Relaxed crystal structures

PrTeI (Pmmn), relaxed in HSE06:
{"group": "Pmmn", "origin": 2, "cell": {"a": 4.575, "b": 6.307, "c": 9.966}, "sites": [["Pr", "2a", 0.25, 0.25, 0.1293], ["Te", "2b", 0.25, 0.75, 0.0948], ["I", "2b", 0.25, 0.75, 0.6517]]}

Zr3Te2S4 (P3m1), relaxed in HSE06:
{"group": "P3m1", "cell": {"a": 3.782, "c": 20.588}, "sites": [["Zr", "1a", 0, 0, 0], ["Zr", "1a", 0, 0, 0.3124], ["Zr", "1a", 0, 0, 0.6534], ["Te", "1b", "1/3", "2/3", 0.405], ["Te", "1b", "1/3", "2/3", 0.7459], ["S", "1b", "1/3", "2/3", 0.0672], ["S", "1c", "2/3", "1/3", 0.249], ["S", "1c", "2/3", "1/3", 0.5898], ["S", "1c", "2/3", "1/3", 0.9327]]}

Zr3Te2S4 (C2/m), relaxed in HSE06:
{"group": "C2/m", "cell": {"a": 19.648, "b": 3.785, "c": 9.66, "beta": 133.77}, "sites": [["Zr", "2a", 0, 0, 0], ["Zr", "4i", 0.338, 0, -0.0044], ["Te", "4i", 0.3146, 0, 0.2633], ["S", "4i", 0.9557, 0, 0.194], ["S", "4i", 0.6211, 0, 0.2041]]}

AlTeI (P21/c), relaxed in HSE06:
{"group": "P2_1/c", "cell": {"a": 9.02, "b": 7.365, "c": 8.033, "beta": 115.74}, "sites": [["Al", "4e", 0.0575, 0.1916, 0.413], ["Te", "4e", 0.1325, 0.658, 0.9098], ["I", "4e", 0.3215, 0.1445, 0.1]]}

AlTeI (Pnnm), relaxed in HSE06:
{"group": "Pnnm", "cell": {"a": 6.053, "b": 20.331, "c": 4.199}, "sites": [["Al", "4g", 0.4091, 0.3019, 0], ["Te", "4g", 0.1805, 0.1913, 0], ["I", "4g", 0.1953, 0.4065, 0]]}

AlTeI (Pnma), relaxed in HSE06:
{"group": "Pbnm", "cell": {"a": 6.061, "b": 18.759, "c": 4.196}, "sites": [["Al", "4c", 0.4213, 0.3062, 0.25], ["Te", "4c", 0.1925, 0.1864, 0.25], ["I", "4c", 0.2076, 0.4196, 0.25]]}
